Relaxed point defects in BiLa3O6 (C2/c)

Each is one defect in a periodic cell, named by the atoms that it adds and removes. Nearby atoms may have rearranged, and its site needn't be the most stable one. Unless it was free, the lattice is the bulk crystal's, which may come from another functional.

La in place of one O atom (Bi8La25O47, charge -1), loosely relaxed in r2SCAN:
80
Lattice="-4.5731 8.2583 -6.6123 -4.5731 -8.2583 -6.6123 -13.8982 0 0.1266" pbc="T T T"
La -20.407 -0.904 -11.695
O -13.912 0.949 -10.76
O -11.084 2.783 -10.835
O -18.13 -1.016 -10.703
O -17.959 2.787 -10.734
O -14.279 -2.978 -10.54
La -15.654 -1.022 -9.944
La -15.57 2.902 -9.915
La -8.609 3.473 -9.909
La -12.066 -3.495 -9.845
Bi -12.125 1.328 -9.759
La -18.873 -3.1 -9.614
La -18.878 1.057 -9.554
O -6.791 -1.128 -9.49
Bi -8.972 -1.106 -9.367
O -6.4 2.962 -9.125
O -16.832 4.8 -9.124
O -9.496 -3.15 -9.049
O -16.695 -2.946 -8.973
O -16.685 0.931 -8.963
O -20.149 -5.145 -8.919
O -13.024 2.822 -8.698
O -12.034 -2.533 -7.573
O -5.28 5.485 -7.633
O -5.208 -2.89 -7.464
O -8.816 2.95 -7.521
O -15.086 -0.931 -7.418
O -5.232 0.992 -7.358
O -8.604 -5.267 -7.281
O -15.735 -5.157 -7.295
O -12.138 5.162 -7.278
O -15.469 2.903 -7.249
La -16.867 4.62 -6.847
La -12.961 7.272 -6.682
La -9.825 -7.228 -6.646
Bi -17.141 -6.55 -6.572
La -6.421 -4.721 -6.61
La -13.355 -5.48 -6.516
La -9.832 -3.425 -6.457
La -16.743 -2.895 -6.452
La -16.826 0.98 -6.498
Bi -9.782 1.39 -6.541
La -6.392 2.918 -6.538
La -9.793 5.228 -6.542
Bi -6.394 6.819 -6.464
Bi -13.309 -1.374 -6.379
La -6.251 -1.001 -6.437
La -13.337 3.456 -6.438
O -14.71 -7.553 -6.06
O -7.621 -2.945 -5.784
O -4.053 3.053 -5.765
O -11.009 -5.226 -5.727
O -4.145 -4.88 -5.739
O -14.237 -3.089 -5.679
O -17.845 -0.982 -5.672
O -7.912 0.994 -5.669
O -10.841 7.222 -5.747
O -7.352 5.169 -5.647
O -14.973 5.288 -5.553
O -10.849 2.96 -5.545
O -6.3 -1.03 -4.124
O -6.352 2.96 -4.095
O -16.395 0.969 -3.989
O -13.338 3.036 -4.022
O -9.856 -3.21 -3.899
O -16.685 -2.977 -3.944
La -4.085 -1.03 -3.354
La -14.485 -3.545 -3.304
La -7.488 -2.955 -3.256
La -7.386 0.961 -3.189
La -4.087 2.854 -3.243
Bi -14.486 1.475 -3.069
La -10.915 3.462 -3.138
Bi -10.839 -1.562 -2.856
O -8.698 -0.973 -2.509
O -5.115 0.973 -2.457
O -5.2 -3.033 -2.402
O -8.735 2.991 -2.414
O -3.598 -0.986 -0.846
O -7.462 0.988 -0.763

La in place of one O atom (Bi8La25O47, charge -3), loosely relaxed in r2SCAN:
80
Lattice="-4.5731 8.2583 -6.6123 -4.5731 -8.2583 -6.6123 -13.8982 0 0.1266" pbc="T T T"
O -15.522 -1.001 -12.356
La -10.022 0.953 -11.565
O -14.146 0.935 -10.669
O -14.319 -2.979 -10.584
O -17.942 -0.981 -10.632
O -17.814 3.035 -10.616
Bi -8.518 -1.44 -10.112
La -12.08 -3.438 -9.957
La -15.681 -0.995 -9.946
La -15.527 2.92 -9.888
La -19.015 -2.916 -9.838
La -18.944 1.039 -9.764
La -8.471 3.601 -9.782
Bi -12.482 0.964 -9.323
O -9.62 -3.027 -9.067
O -16.722 -2.973 -9.014
O -6.726 -1.085 -9.019
O -16.697 1.019 -9.027
O -20.201 3.034 -9.033
O -12.914 3.048 -9.042
O -20.097 -5.126 -8.934
O -12.17 -2.653 -7.574
O -5.206 1.003 -7.458
O -8.752 3.032 -7.526
O -5.227 5.182 -7.481
O -15.196 -0.979 -7.38
O -12.092 5.249 -7.41
O -8.599 -5.246 -7.347
O -18.947 -2.932 -7.262
O -15.441 3.017 -7.337
O -8.301 7.239 -7.335
O -15.743 -5.049 -7.213
La -6.464 -4.566 -6.782
La -9.899 -7.251 -6.65
Bi -9.736 1.433 -6.682
La -9.858 -3.436 -6.645
La -16.832 1.054 -6.615
La -6.277 2.969 -6.602
La -13.249 3.454 -6.579
La -13.294 -5.304 -6.526
La -16.622 -2.805 -6.541
Bi -13.305 -1.258 -6.493
La -6.195 -0.95 -6.518
La -16.69 4.82 -6.483
La -9.809 5.334 -6.537
Bi -6.376 6.697 -6.494
La -13.182 7.269 -6.461
Bi -16.622 -6.965 -6.34
O -7.668 -2.847 -5.956
O -14.576 -7.251 -5.75
O -10.988 -5.24 -5.766
O -7.47 5.014 -5.787
O -14.463 5.251 -5.77
O -7.97 0.964 -5.676
O -17.888 2.991 -5.691
O -14.181 -2.934 -5.573
O -17.834 -0.911 -5.647
O -10.824 2.849 -5.573
O -5.812 -5.198 -4.562
O -9.934 -3.046 -4.209
O -6.381 -0.995 -4.067
O -16.234 0.989 -4.088
O -13.357 2.885 -4.121
O -6.33 2.981 -4.106
O -16.807 5.13 -4.102
O -16.611 -2.942 -3.955
Bi -10.867 -1.419 -3.353
La -4.11 -0.957 -3.362
La -4.047 3.007 -3.343
La -14.386 -3.427 -3.196
La -7.46 -2.945 -3.228
La -7.379 1.037 -3.163
La -10.971 3.479 -3.107
Bi -14.495 1.472 -3.022
O -5.109 1.006 -2.48
O -5.181 -2.937 -2.433
O -9.083 -1.015 -2.37
O -8.746 3.026 -2.445
O -12.01 -2.8 -2.282
O -7.533 0.996 -0.786

La in place of one O atom (Bi8La25O47, charge +2, atomic moments summing to 0.7 μB), loosely relaxed in r2SCAN:
80
Lattice="-4.5731 8.2583 -6.6123 -4.5731 -8.2583 -6.6123 -13.8982 0 0.1266" pbc="T T T"
O -19.437 1.124 -12.192
O -14.087 0.942 -10.77
O -11.057 2.359 -10.837
O -14.289 -2.961 -10.651
Bi -12.022 0.411 -10.748
O -17.982 -0.901 -10.595
O -17.716 3.108 -10.545
Bi -8.553 -1.373 -9.969
La -15.693 -1.015 -9.964
La -15.412 2.897 -9.858
La -8.368 3.509 -9.936
La -12.079 -3.412 -9.831
La -19.099 -2.801 -9.679
La -18.844 1.134 -9.68
O -16.794 -3.014 -9.089
O -9.616 -2.859 -8.957
O -16.574 1.004 -9.032
O -20.228 3.031 -9.038
O -10.277 4.725 -8.968
O -20.019 -5.109 -8.881
O -6.793 -1 -8.929
O -13.122 3.638 -8.644
La -11.169 2.653 -8.49
O -15.673 -5.137 -7.508
O -15.097 -1.083 -7.519
O -5.257 5.117 -7.457
O -5.131 -2.994 -7.367
O -12.213 -2.93 -7.417
O -8.792 2.858 -7.397
O -12.177 -7.184 -7.296
O -8.499 -5.259 -7.308
O -19.023 1.032 -7.305
O -15.612 3.066 -7.333
La -9.904 -7.218 -6.663
Bi -6.376 6.841 -6.748
Bi -16.622 -6.72 -6.618
La -9.773 -3.451 -6.585
La -16.734 -2.919 -6.568
La -16.808 1.041 -6.607
La -13.212 -5.194 -6.486
La -6.35 -4.802 -6.544
Bi -13.347 -1.438 -6.465
La -6.16 -0.968 -6.488
La -6.214 2.948 -6.54
La -16.814 4.863 -6.514
La -9.645 5.323 -6.451
La -13.606 3.386 -6.257
La -13.338 7.465 -6.347
O -11.197 3.379 -6.077
Bi -9.555 1.48 -5.962
O -11.072 7.068 -5.944
O -10.92 -5.248 -5.753
O -7.564 -2.99 -5.735
O -17.775 -0.973 -5.721
O -3.969 2.991 -5.733
O -14.458 5.334 -5.742
O -7.556 0.924 -5.647
O -7.308 5.412 -5.565
O -17.715 -5.313 -5.526
O -14.334 -2.998 -5.534
O -10.128 -2.853 -4.251
O -2.992 5.339 -4.301
O -16.252 0.968 -4.063
O -13.25 2.382 -4.093
O -6.297 -0.981 -4
O -6.296 3.084 -4.039
O -2.78 -2.9 -3.929
La -4.043 -0.859 -3.46
La -7.721 -2.687 -3.415
Bi -10.941 -1.206 -3.302
La -4.015 3.047 -3.296
La -10.965 3.5 -3.282
La -14.375 -3.391 -3.151
La -7.326 1.122 -3.117
Bi -14.593 1.368 -2.881
O -5.086 1.084 -2.456
O -8.762 3.028 -2.517
O -12.184 -2.379 -2.151
O -9.134 -0.991 -2.237
O -3.677 -1.224 -1.071

La in place of one O atom (Bi8La25O47, charge +4, atomic moments summing to 0.7 μB), loosely relaxed in r2SCAN:
80
Lattice="-4.5731 8.2583 -6.6123 -4.5731 -8.2583 -6.6123 -13.8982 0 0.1266" pbc="T T T"
O -19.821 1 -12.141
La -20.526 -1.051 -11.398
O -13.881 0.968 -10.755
O -18.426 -0.983 -10.691
O -11.023 2.821 -10.731
O -14.241 -2.96 -10.61
O -17.825 3.065 -10.63
La -12.042 -3.541 -9.926
La -15.565 -0.999 -9.935
La -15.499 2.93 -9.925
La -8.538 3.448 -9.876
Bi -12.148 1.404 -9.686
La -18.84 1.256 -9.613
La -18.857 -3.216 -9.485
O -9.519 -3.125 -9.227
O -6.972 -1.326 -9.227
O -16.703 -2.928 -9.055
Bi -9.062 -1.119 -9.11
O -16.643 0.953 -9.079
O -6.286 3.131 -9.012
O -20.035 -5.302 -8.766
O -13.111 2.988 -8.798
O -8.807 2.869 -7.569
O -12.099 -2.819 -7.527
O -15.034 -0.969 -7.487
O -19.04 5.85 -7.497
O -15.593 -5.022 -7.402
O -5.252 0.91 -7.425
O -15.538 2.945 -7.351
O -12.194 -7.266 -7.3
O -8.537 -5.34 -7.334
O -12.168 5.233 -7.279
O -18.968 -3.057 -7.224
Bi -16.766 -6.572 -6.817
La -16.936 4.61 -6.841
La -9.86 -7.279 -6.637
La -9.712 -3.54 -6.582
La -16.849 0.967 -6.582
Bi -9.835 1.4 -6.564
La -9.799 5.244 -6.575
La -13.042 7.258 -6.558
La -13.179 -5.192 -6.534
La -6.351 -4.872 -6.499
Bi -13.25 -1.378 -6.498
La -6.434 2.787 -6.506
La -13.402 3.499 -6.494
La -16.664 -2.864 -6.419
La -6.204 -1.09 -6.405
Bi -6.473 6.827 -6.364
O -10.947 -5.266 -5.763
O -7.526 -3.053 -5.814
O -4.079 3.007 -5.799
O -7.331 5.039 -5.755
O -15.032 5.378 -5.707
O -10.918 7.227 -5.723
O -17.833 -5.355 -5.566
O -14.215 -2.937 -5.564
O -17.839 -0.986 -5.638
O -8.04 0.934 -5.594
O -10.892 2.952 -5.615
O -9.826 -3.135 -4.204
O -6.395 -1.068 -4.054
O -16.286 1.018 -4.138
O -13.43 2.931 -4.09
O -6.329 2.865 -4.053
O -16.673 -3.005 -3.974
Bi -10.819 -1.506 -3.445
La -4.133 -1.086 -3.329
La -4.081 2.761 -3.257
La -14.478 -3.333 -3.209
La -7.466 -3.031 -3.233
La -10.856 3.511 -3.248
La -7.431 0.954 -3.134
Bi -14.523 1.39 -3.132
O -8.721 2.991 -2.47
O -5.196 -3.059 -2.421
O -11.997 -2.918 -2.447
O -5.14 0.922 -2.439
O -9.14 -1.042 -2.314
O -3.62 -1.005 -0.822

La in place of one O atom (Bi8La25O47, charge -2, atomic moments summing to 0.5 μB), loosely relaxed in r2SCAN:
80
Lattice="-4.5731 8.2583 -6.6123 -4.5731 -8.2583 -6.6123 -13.8982 0 0.1266" pbc="T T T"
O -19.17 0.962 -12.336
La -10.054 0.961 -11.418
O -14.113 0.936 -10.66
O -14.322 -3 -10.599
O -17.909 -0.991 -10.631
O -17.811 3.014 -10.63
Bi -8.49 -1.49 -10.05
La -12.106 -3.449 -9.923
La -15.66 -1 -9.943
La -15.528 2.923 -9.886
La -18.986 -2.93 -9.845
La -8.458 3.627 -9.757
La -18.926 1.028 -9.748
Bi -12.519 0.97 -9.231
O -9.63 -3.015 -9.057
O -16.705 -2.989 -9.012
O -6.68 -1.07 -9.042
O -16.686 1.016 -9.023
O -20.192 3.038 -9.031
O -12.905 3.061 -9.03
O -20.093 -5.138 -8.936
O -12.164 -2.613 -7.571
O -8.721 3.079 -7.492
O -5.258 5.256 -7.534
O -8.619 -5.228 -7.366
O -15.209 -0.982 -7.377
O -5.207 1.014 -7.449
O -12.083 5.257 -7.401
O -18.96 -2.929 -7.279
O -15.446 3.022 -7.343
O -15.841 -5.112 -7.227
La -6.484 -4.558 -6.801
La -9.897 -7.238 -6.655
Bi -9.723 1.457 -6.697
La -9.874 -3.422 -6.625
La -16.834 1.058 -6.617
La -6.28 2.962 -6.595
La -13.248 3.457 -6.579
La -13.286 -5.33 -6.513
La -16.652 -2.802 -6.546
Bi -13.339 -1.275 -6.463
La -6.202 -0.942 -6.518
La -16.677 4.818 -6.497
La -9.81 5.328 -6.538
Bi -6.383 6.718 -6.511
La -13.161 7.26 -6.454
Bi -16.581 -6.997 -6.423
O -7.683 -2.835 -5.972
O -10.997 -5.243 -5.77
O -14.466 5.256 -5.772
O -10.91 7.265 -5.753
O -17.84 -0.915 -5.661
O -7.963 0.978 -5.681
O -17.9 3.018 -5.703
O -7.435 5.071 -5.732
O -14.21 -2.994 -5.614
O -10.829 2.874 -5.592
O -5.765 -5.209 -4.606
O -9.932 -3.051 -4.195
O -6.391 -0.986 -4.076
O -16.258 0.997 -4.099
O -13.361 2.871 -4.132
O -6.339 2.983 -4.096
O -16.788 5.112 -4.093
O -16.608 -2.935 -3.96
La -4.121 -0.953 -3.38
Bi -10.868 -1.416 -3.344
La -4.054 2.981 -3.346
La -14.375 -3.439 -3.223
La -7.468 -2.925 -3.221
La -7.385 1.033 -3.164
La -10.977 3.461 -3.138
Bi -14.511 1.465 -3.046
O -5.121 1.002 -2.474
O -5.19 -2.93 -2.435
O -9.071 -1.028 -2.364
O -8.766 3.025 -2.412
O -12.018 -2.801 -2.288
O -3.655 -1.031 -0.814
O -7.537 0.996 -0.778

Bi in place of one O atom (Bi9La24O47, charge +1), loosely relaxed in r2SCAN:
80
Lattice="-4.5731 8.2583 -6.6123 -4.5731 -8.2583 -6.6123 -13.8982 0 0.1266" pbc="T T T"
O -15.396 -0.974 -12.359
O -19.275 0.96 -12.302
Bi -9.737 0.924 -12.045
O -7.693 -2.744 -10.993
O -10.747 2.685 -10.918
O -13.85 1.029 -10.782
O -14.33 -3.027 -10.616
O -17.864 -0.974 -10.639
O -17.814 2.987 -10.604
La -15.614 -1.005 -9.949
La -15.548 2.948 -9.857
La -12.132 -3.489 -9.837
La -19.009 -2.876 -9.829
La -8.57 3.507 -9.787
Bi -8.539 -1.415 -9.685
La -18.891 0.99 -9.686
Bi -12.138 1.415 -9.727
O -6.41 2.907 -9.238
O -6.303 -5.006 -9.095
O -9.688 -3.108 -8.998
O -16.717 -2.949 -9.019
O -6.571 -1.075 -8.954
O -16.609 1.004 -9.017
O -12.977 3.125 -8.993
O -5.304 5.068 -7.589
O -12.145 -2.651 -7.499
O -15.032 -0.936 -7.45
O -8.714 3.1 -7.468
O -5.173 1.03 -7.398
O -16.01 -5.194 -7.263
O -8.609 -5.224 -7.334
O -5.054 -3.011 -7.303
O -15.446 3.053 -7.341
O -12.063 5.266 -7.323
Bi -16.366 -7.193 -6.898
La -9.86 -7.227 -6.686
La -6.512 -4.631 -6.727
Bi -9.709 1.47 -6.666
La -9.855 -3.435 -6.556
La -16.669 -2.787 -6.575
La -16.788 1.084 -6.588
La -6.275 2.924 -6.565
Bi -6.352 6.612 -6.64
La -13.232 -5.349 -6.476
La -6.156 -0.983 -6.473
La -13.283 3.498 -6.507
La -16.71 4.828 -6.512
La -9.795 5.317 -6.544
Bi -13.323 -1.374 -6.363
La -13.103 7.246 -6.419
O -7.651 -2.886 -5.847
O -10.999 -5.256 -5.743
O -17.782 -0.917 -5.678
O -14.496 5.272 -5.723
O -14.258 -3.048 -5.612
O -7.991 0.96 -5.645
O -10.844 2.834 -5.575
O -17.875 3.024 -5.645
O -7.375 5.196 -5.591
O -9.974 -3.051 -4.139
O -16.181 0.966 -4.104
O -13.391 2.904 -4.106
O -6.395 2.966 -4.094
O -16.726 -3.091 -4.046
O -6.387 -0.965 -4.05
La -4.117 -1.001 -3.405
Bi -10.898 -1.392 -3.336
La -4.118 3.013 -3.325
La -14.492 -3.537 -3.244
La -7.529 -2.83 -3.191
La -10.997 3.483 -3.181
La -7.405 1.033 -3.139
Bi -14.564 1.58 -2.98
O -5.234 -2.998 -2.475
O -5.095 1.007 -2.487
O -8.825 3.01 -2.354
O -12.116 -2.701 -2.267
O -9.131 -1.001 -2.3
O -3.549 -1.104 -0.953
O -7.537 0.997 -0.744

Bi in place of one O atom (Bi9La24O47, charge +3), loosely relaxed in r2SCAN:
80
Lattice="-4.5731 8.2583 -6.6123 -4.5731 -8.2583 -6.6123 -13.8982 0 0.1266" pbc="T T T"
O -15.438 -0.992 -12.364
Bi -20.574 -0.804 -11.976
O -18.709 -1.1 -10.956
O -13.831 0.927 -10.803
O -10.901 2.687 -10.77
O -14.268 -2.975 -10.646
O -17.833 3.002 -10.625
La -12.046 -3.562 -9.882
La -15.452 -0.979 -9.93
La -15.539 2.95 -9.939
La -8.564 3.466 -9.884
Bi -8.687 -1.514 -9.784
La -18.933 1.139 -9.692
Bi -12.1 1.337 -9.741
La -19.068 -3.037 -9.435
O -16.792 -2.77 -9.161
O -9.606 -3.257 -9.051
O -16.664 0.915 -9.134
O -6.366 2.991 -9.138
O -13.06 2.97 -8.931
O -20.026 -5.25 -8.75
O -7.01 -1.389 -8.635
O -5.248 5.398 -7.55
O -15.592 -4.82 -7.5
O -12.122 -2.847 -7.494
O -14.924 -0.926 -7.497
O -5.214 0.931 -7.484
O -8.807 2.999 -7.486
O -12.096 -7.232 -7.368
O -8.469 -5.33 -7.278
O -5.036 -3.036 -7.28
O -15.413 3.014 -7.213
O -12.208 5.148 -7.127
Bi -16.661 -6.428 -6.849
La -9.798 -7.228 -6.667
Bi -9.678 1.306 -6.698
La -16.913 4.636 -6.664
La -13.184 -5.218 -6.556
La -9.67 -3.519 -6.572
La -16.834 0.974 -6.626
La -6.372 2.843 -6.567
La -13.149 3.204 -6.59
La -9.743 5.303 -6.587
La -12.985 7.336 -6.61
La -6.299 -4.858 -6.479
La -16.668 -2.817 -6.409
Bi -13.203 -1.405 -6.435
La -6.204 -1.047 -6.376
Bi -6.385 6.75 -6.429
O -14.874 -7.039 -5.842
O -4.075 2.92 -5.849
O -10.927 -5.258 -5.741
O -7.491 -3.085 -5.683
O -7.928 0.91 -5.663
O -7.358 5.109 -5.662
O -17.699 -5.207 -5.571
O -17.799 -0.926 -5.616
O -10.924 2.54 -5.552
O -14.218 -2.942 -5.53
O -16.836 5.471 -4.344
O -9.912 -3.061 -4.195
O -16.226 1.071 -4.166
O -13.564 3.181 -4.203
O -6.317 2.895 -4.109
O -6.389 -1.033 -3.993
O -16.672 -2.966 -3.923
Bi -10.868 -1.502 -3.268
La -4.116 -1.044 -3.328
La -4.051 2.856 -3.299
La -10.947 3.582 -3.288
La -14.48 -3.441 -3.207
La -7.491 -2.984 -3.244
La -7.396 0.998 -3.179
Bi -14.473 1.542 -3.209
O -5.083 0.983 -2.467
O -8.773 2.977 -2.518
O -12.024 -3.005 -2.356
O -5.237 -3.025 -2.398
O -9.039 -1.087 -2.327
O -3.546 -1.04 -0.851

Bi in place of one O atom (Bi9La24O47, charge +5), loosely relaxed in r2SCAN:
80
Lattice="-4.5731 8.2583 -6.6123 -4.5731 -8.2583 -6.6123 -13.8982 0 0.1266" pbc="T T T"
O -19.529 1.009 -12.248
O -14.087 1.079 -10.682
O -14.201 -2.81 -10.592
O -17.991 -0.896 -10.638
O -17.919 3.061 -10.638
O -11.531 2.989 -10.358
Bi -8.458 -1.365 -10.095
La -8.462 3.398 -10.064
Bi -12.159 0.937 -9.995
La -15.719 -0.933 -9.909
La -15.711 2.974 -9.949
La -12.007 -3.345 -9.79
La -19.029 -2.824 -9.742
La -18.995 1.093 -9.705
O -16.736 -2.955 -9.087
O -16.73 1.068 -9.056
O -6.471 3.104 -9.061
O -9.56 -2.787 -9.027
O -6.725 -0.922 -9.028
O -19.976 -5.133 -8.888
O -9.938 5.03 -8.88
O -9.64 2.11 -8.262
Bi -11.277 3.465 -8.182
O -12.486 1.471 -7.984
O -12.203 -2.709 -7.458
O -15.172 -0.972 -7.454
O -12.222 -7.208 -7.361
O -8.519 -5.214 -7.36
O -15.732 -5.089 -7.439
O -5.136 -2.937 -7.404
O -5.187 1.108 -7.412
O -19.032 5.432 -7.385
O -15.382 2.95 -7.343
La -9.955 -7.116 -6.704
Bi -16.664 -6.787 -6.737
La -6.349 -4.698 -6.654
La -9.824 -3.396 -6.677
La -16.717 -2.838 -6.552
La -6.171 -0.891 -6.602
La -16.837 1.024 -6.64
La -16.551 4.808 -6.553
Bi -6.19 6.945 -6.56
La -13.309 -5.191 -6.526
La -6.118 3.072 -6.512
Bi -13.393 -1.33 -6.411
Bi -9.843 1.177 -6.353
La -13.289 7.415 -6.357
La -9.453 5.627 -6.292
La -13.541 2.877 -6.095
O -7.596 -2.845 -5.898
O -10.648 3.119 -5.868
O -10.974 7.2 -5.883
O -11.019 -5.191 -5.796
O -7.885 1.345 -5.78
O -4.077 -5.603 -5.706
O -17.848 -0.919 -5.69
O -17.802 3.072 -5.701
O -14.158 4.991 -5.702
O -14.334 -2.964 -5.55
O -7.189 5.438 -5.53
O -9.998 -2.841 -4.353
O -16.758 5.329 -4.234
O -2.868 -2.967 -4.097
O -6.41 -0.87 -4.134
O -16.237 0.977 -4.088
O -6.227 3.107 -4.034
O -13.129 2.165 -3.928
La -7.684 -2.596 -3.658
La -4.088 -0.925 -3.437
La -3.962 3.031 -3.317
La -14.503 -3.381 -3.186
Bi -10.976 -1.4 -3.24
La -7.33 1.213 -3.158
La -10.9 3.577 -3.216
Bi -14.643 1.265 -2.788
O -5.1 1.05 -2.478
O -8.739 3.106 -2.48
O -12.018 -2.952 -2.344
O -9.181 -1.237 -2.17
O -3.441 -0.988 -0.938

Bi in place of one O atom (Bi9La24O47, charge -1), loosely relaxed in r2SCAN:
80
Lattice="-4.5731 8.2583 -6.6123 -4.5731 -8.2583 -6.6123 -13.8982 0 0.1266" pbc="T T T"
O -19.259 0.91 -12.353
O -15.461 -0.928 -12.3
Bi -9.194 0.691 -11.916
O -7.558 -2.939 -10.798
O -13.878 1.153 -10.826
O -14.312 -3.008 -10.676
O -17.858 -0.984 -10.603
O -17.847 2.974 -10.596
La -12.081 -3.395 -9.924
La -15.617 -0.979 -9.925
Bi -12.084 1.566 -9.878
La -18.988 -2.906 -9.78
La -15.54 2.96 -9.845
La -8.604 3.513 -9.804
Bi -8.472 -1.475 -9.662
La -18.918 0.981 -9.696
O -6.444 2.928 -9.24
O -9.76 -3.208 -9.057
O -13.353 -5.173 -8.964
O -6.284 -5.094 -9.013
O -16.668 -2.939 -8.996
O -6.469 -1.018 -9.006
O -16.609 1.018 -9.016
O -13.08 3.027 -8.82
O -12.102 -2.362 -7.62
O -15.086 -0.905 -7.402
O -5.166 1.075 -7.407
O -8.704 3.19 -7.419
O -19.044 4.989 -7.419
O -8.609 -5.257 -7.299
O -15.983 -5.212 -7.276
O -15.484 3.067 -7.275
O -12.022 5.243 -7.302
O -18.922 -3.045 -7.154
Bi -16.262 -7.283 -7.106
Bi -6.352 6.809 -7.035
La -9.897 -7.219 -6.704
Bi -9.69 1.488 -6.737
La -6.506 -4.667 -6.642
La -9.876 -3.426 -6.623
La -16.663 -2.797 -6.553
La -16.792 1.091 -6.58
La -6.229 3.011 -6.594
La -13.283 -5.387 -6.483
La -6.169 -0.965 -6.507
La -13.285 3.477 -6.461
La -9.727 5.453 -6.542
Bi -13.34 -1.299 -6.352
La -16.725 4.842 -6.45
La -13.116 7.232 -6.402
O -7.7 -2.785 -6.165
O -11.077 -5.203 -5.773
O -17.798 -0.911 -5.673
O -8.021 0.912 -5.677
O -3.954 3.012 -5.718
O -14.473 5.275 -5.689
O -14.184 -3.044 -5.632
O -7.201 5.521 -5.644
O -10.875 2.664 -5.508
O -6.525 -5.044 -4.192
O -9.847 -3.121 -4.156
O -6.448 3.007 -4.181
O -6.415 -1.007 -4.064
O -16.13 0.923 -4.096
O -16.722 -3.088 -4.038
O -13.383 2.903 -4.042
Bi -10.836 -1.469 -3.393
La -4.163 -0.97 -3.39
La -4.111 3.037 -3.315
La -14.478 -3.546 -3.219
La -7.428 1.058 -3.187
La -10.95 3.495 -3.176
La -7.481 -2.919 -3.125
Bi -14.532 1.536 -2.944
O -5.162 1.053 -2.564
O -5.171 -2.945 -2.438
O -12.036 -2.777 -2.305
O -9.136 -1.036 -2.287
O -3.86 -0.901 -0.84
O -7.576 0.978 -0.792

Bi in place of one O atom (Bi9La24O47, charge +2, atomic moments summing to 0.7 μB), loosely relaxed in r2SCAN:
80
Lattice="-4.5731 8.2583 -6.6123 -4.5731 -8.2583 -6.6123 -13.8982 0 0.1266" pbc="T T T"
O -15.422 -0.987 -12.363
Bi -20.521 -0.7 -11.967
O -18.596 -1.101 -10.928
O -13.811 0.893 -10.795
O -10.92 2.689 -10.787
O -14.302 -3.005 -10.648
O -17.838 3.012 -10.612
La -12.07 -3.569 -9.881
La -15.487 -0.997 -9.932
La -15.542 2.967 -9.934
La -8.573 3.461 -9.906
Bi -8.68 -1.539 -9.821
La -18.909 1.138 -9.695
Bi -12.109 1.362 -9.721
La -19.072 -3.009 -9.459
O -16.768 -2.793 -9.076
O -16.644 0.934 -9.123
O -6.374 2.99 -9.133
O -9.641 -3.246 -9.046
O -13.095 3.013 -8.963
O -20.068 -5.207 -8.813
O -7.044 -1.384 -8.616
O -5.233 5.441 -7.552
O -12.131 -2.844 -7.502
O -14.909 -0.909 -7.505
O -5.208 0.926 -7.487
O -8.847 2.988 -7.486
O -15.558 -4.883 -7.415
O -8.48 -5.322 -7.301
O -5.06 -3.022 -7.295
O -15.394 3.018 -7.151
O -12.187 5.138 -7.12
Bi -16.789 -6.48 -6.898
La -9.779 -7.228 -6.67
Bi -9.682 1.277 -6.69
La -9.69 -3.517 -6.577
La -16.829 0.98 -6.604
La -6.376 2.836 -6.575
La -13.127 3.201 -6.585
La -16.894 4.66 -6.622
La -9.747 5.31 -6.589
La -12.98 7.362 -6.608
La -13.216 -5.276 -6.547
La -6.301 -4.847 -6.516
La -16.678 -2.864 -6.431
Bi -13.202 -1.407 -6.429
La -6.201 -1.051 -6.386
Bi -6.388 6.764 -6.42
O -14.707 -7.145 -5.93
O -4.089 2.931 -5.87
O -10.911 -5.27 -5.712
O -7.503 -3.085 -5.686
O -7.913 0.912 -5.674
O -7.358 5.113 -5.668
O -17.77 -5.17 -5.61
O -17.788 -0.94 -5.631
O -14.225 -2.938 -5.523
O -10.945 2.449 -5.501
O -16.832 5.407 -4.305
O -9.94 -3.009 -4.223
O -13.556 3.296 -4.223
O -16.293 1.066 -4.113
O -6.33 2.899 -4.121
O -6.377 -1.031 -4.006
O -16.671 -2.979 -3.917
La -7.49 -2.975 -3.26
La -4.096 -1.028 -3.346
Bi -14.447 1.602 -3.255
La -4.039 2.867 -3.304
La -14.484 -3.438 -3.199
Bi -10.882 -1.485 -3.228
La -7.379 0.998 -3.185
La -10.973 3.549 -3.223
O -5.078 0.979 -2.473
O -8.776 2.96 -2.512
O -5.238 -3.031 -2.41
O -12 -3.032 -2.334
O -9.024 -1.095 -2.333
O -3.545 -1.04 -0.856
O -7.47 1.027 -0.778
